Relaxed structures from a DFT study of Cu substituting for Al at the metastable form of the coincidence interface of Al-terminated θ-CuAl2(001) with N-terminated WC-type TaN(0001)

They can include metastable forms and reference structures, such as a clean host or a free molecule. Learned potentials proposed many of the starting structures, and made any amorphous part.

A slab (Al70Cu35N60Ta45), relaxed in r2SCAN with the first 48 atoms held:
210
Lattice="6.0007 6.0007 0 -12.0015 6.0007 0 0 0 35.68" pbc="T T F"
Ta 0.406 1.334 13.439
Ta 2.379 3.336 13.401
Ta -6.038 5.78 13.444
Ta -8.828 6.54 13.379
Ta -4.007 7.711 13.428
Ta -4.772 10.523 13.443
Ta -2.414 2.139 13.466
Ta -5.202 2.934 13.484
Ta -0.398 4.147 13.478
Ta -3.206 4.921 13.535
Ta 4.409 5.306 13.467
Ta 1.585 6.112 13.48
Ta -1.187 6.921 13.515
Ta -6.847 8.548 13.485
Ta -2.041 9.744 13.464
N 0.813 2.938 14.83
N -1.954 3.702 14.824
N -4.922 4.561 14.791
N -7.68 5.395 14.809
N 0.007 5.747 14.82
N -10.389 6.131 14.807
N -2.795 6.582 14.825
N -5.625 7.399 14.766
N 2.019 7.687 14.844
N -8.499 8.133 14.788
N -3.623 9.255 14.849
N -1.195 0.928 14.883
N 2.797 4.888 14.87
N -6.329 10.164 14.871
N -0.79 8.56 15.039
Al -6.528 4.344 15.823
Al -5.279 8.895 15.844
Al -0.747 2.615 15.869
Al 3.145 6.457 15.865
Al -8.827 6.557 15.943
Al -2.45 8.074 15.897
Al -5.905 11.74 15.856
Al 2.391 3.307 15.981
Cu -4.434 6.116 15.994
Al 0.831 8.003 16.276
Cu -2.296 4.646 16.617
Al 0.194 5.395 16.667
Al -6.345 6.666 17.546
Al -4.558 4.31 17.619
Cu -1.106 0.701 17.705
Cu -2.805 2.608 17.842
Cu -3.472 9.281 17.811
Cu -8.476 8.254 17.87
N -1.285 1.008 6.515
N 0.716 3.008 6.51
N -2.081 3.806 6.535
N -4.876 4.602 6.535
N 2.718 5.01 6.513
N -7.678 5.402 6.508
N -0.08 5.806 6.534
N -10.485 6.207 6.499
N -2.877 6.602 6.536
N -5.68 7.405 6.512
N 1.92 7.806 6.534
N -8.482 8.209 6.498
N -0.876 8.601 6.533
N -3.679 9.405 6.512
N -6.485 10.209 6.506
Ta 0.368 1.355 7.565
Ta -2.43 2.154 7.592
Ta -5.227 2.951 7.6
Ta 2.369 3.357 7.561
Ta -0.429 4.154 7.589
Ta -3.226 4.951 7.605
Ta 4.369 5.357 7.573
Ta -6.029 5.753 7.578
Ta 1.571 6.155 7.591
Ta -8.831 6.555 7.553
Ta -1.226 6.951 7.603
Ta -4.029 7.754 7.579
Ta -6.83 8.556 7.566
Ta -2.028 9.753 7.578
Ta -4.831 10.555 7.564
N -1.212 0.933 9.141
N 0.786 2.935 9.135
N 2.791 4.938 9.14
N -7.603 5.324 9.136
N -10.412 6.129 9.124
N -5.606 7.33 9.14
N -8.407 8.135 9.124
N -3.603 9.326 9.14
N -6.409 10.132 9.134
N -2.01 3.733 9.162
N -4.803 4.528 9.163
N -0.008 5.734 9.161
N -2.801 6.525 9.165
N 1.991 7.733 9.161
N -0.803 8.526 9.162
Ta 0.388 1.331 10.541
Ta 2.391 3.334 10.535
Ta -8.81 6.53 10.525
Ta -6.809 8.534 10.546
Ta -4.809 10.529 10.542
Ta -2.409 2.132 10.571
Ta -5.208 2.931 10.581
Ta -0.41 4.133 10.568
Ta -3.208 4.929 10.588
Ta 4.394 5.333 10.554
Ta -6.007 5.731 10.555
Ta 1.593 6.134 10.569
Ta -1.205 6.93 10.585
Ta -4.005 7.725 10.554
Ta -2.004 9.727 10.557
N -1.21 0.93 11.993
N 0.785 2.931 11.978
N -2.016 3.737 12.025
N -4.814 4.537 12.026
N 2.799 4.939 11.992
N -7.615 5.333 11.98
N -0.01 5.74 12.019
N -10.423 6.135 11.968
N -2.799 6.519 12.026
N -5.626 7.349 11.982
N 1.987 7.739 12.019
N -8.414 8.142 11.964
N -0.809 8.538 12.023
N -3.607 9.33 11.986
N -6.409 10.135 11.997
Cu 1.274 1.333 17.726
Cu 2.107 6.445 18.087
Cu -0.434 3.44 18.179
Cu -6.974 3.907 18.223
Cu -3.819 6.727 18.238
Cu -6.104 9.135 18.193
Al -8.831 5.573 18.505
Al 3.823 4.666 18.905
Al -2.382 4.763 19.246
Al -1.718 7.692 19.223
Al -5.533 11.469 19.306
Al 1.666 2.992 19.603
Al 0.244 5.69 19.553
Al -4.456 2.554 19.726
Al -1.533 1.535 19.811
Al -5.61 5.471 19.814
Al -7.35 7.465 19.895
Al -4.373 8.662 19.919
Cu 2.398 6.376 20.605
Cu -9.641 6.65 20.558
Cu -6.577 3.393 20.696
Cu -0.584 3.603 20.674
Cu -3.512 6.446 20.71
Cu -6.524 9.596 20.673
Al 4.483 5.57 21.811
Al 0.395 1.514 21.9
Al -7.671 5.452 21.851
Al -5.613 7.379 21.948
Al -8.71 8.619 21.917
Al -2.688 2.543 21.968
Al -4.524 4.383 22.001
Al 1.372 4.509 21.969
Al -1.524 5.554 21.954
Al 0.367 7.429 21.975
Al -2.596 8.513 21.963
Al -4.494 10.509 21.951
Cu -6.649 3.488 23.133
Cu -0.603 3.509 23.117
Cu -9.616 6.505 23.136
Cu -3.547 6.47 23.125
Cu 2.37 6.478 23.138
Cu -6.577 9.528 23.131
Al 3.28 4.377 23.965
Al -7.468 7.359 23.959
Al -5.753 11.66 24.13
Al -1.657 1.553 24.178
Al -5.595 5.455 24.24
Al -4.543 8.539 24.163
Al -2.687 4.388 24.269
Al 1.405 2.421 24.4
Al -4.623 2.465 24.361
Al 0.352 5.449 24.382
Al -1.566 7.456 24.38
Al -8.73 4.579 24.56
Cu -0.578 3.374 25.6
Cu -6.633 3.477 25.56
Cu -3.659 6.597 25.589
Al -6.779 9.631 25.801
Al 2.585 6.274 25.861
Cu -6.098 7.137 26.038
Cu 2.777 3.756 26.231
Cu -2.91 2.748 26.342
Cu 0.255 7.194 26.298
Cu -0.931 0.861 26.39
Al -8.58 7.351 26.364
Al -1.662 5.413 26.511
Al -4.66 4.592 26.624
Al -10.729 5.501 26.59
Al -4.354 8.777 26.824
Cu -2.025 7.978 26.989
Cu 1.139 2.122 27.052
Cu 0.772 4.875 27.2
Al -7.446 5.08 27.16
Al -0.905 3.179 28.126
Al 3.878 5.258 28.104
Al -3.438 6.48 28.346
Al -0.138 8.847 28.325
Al 1.806 6.96 28.464
Al -6.537 7.557 28.493
Al -9 8.865 28.645
Al 0.011 0.715 28.828
Al -3.448 3.584 28.814
Al -0.729 6.128 28.874
Al -9.31 6.187 28.863
Al -5.412 10.106 28.95
Al -2.763 9.452 28.97
Al -5.574 5.22 29.325
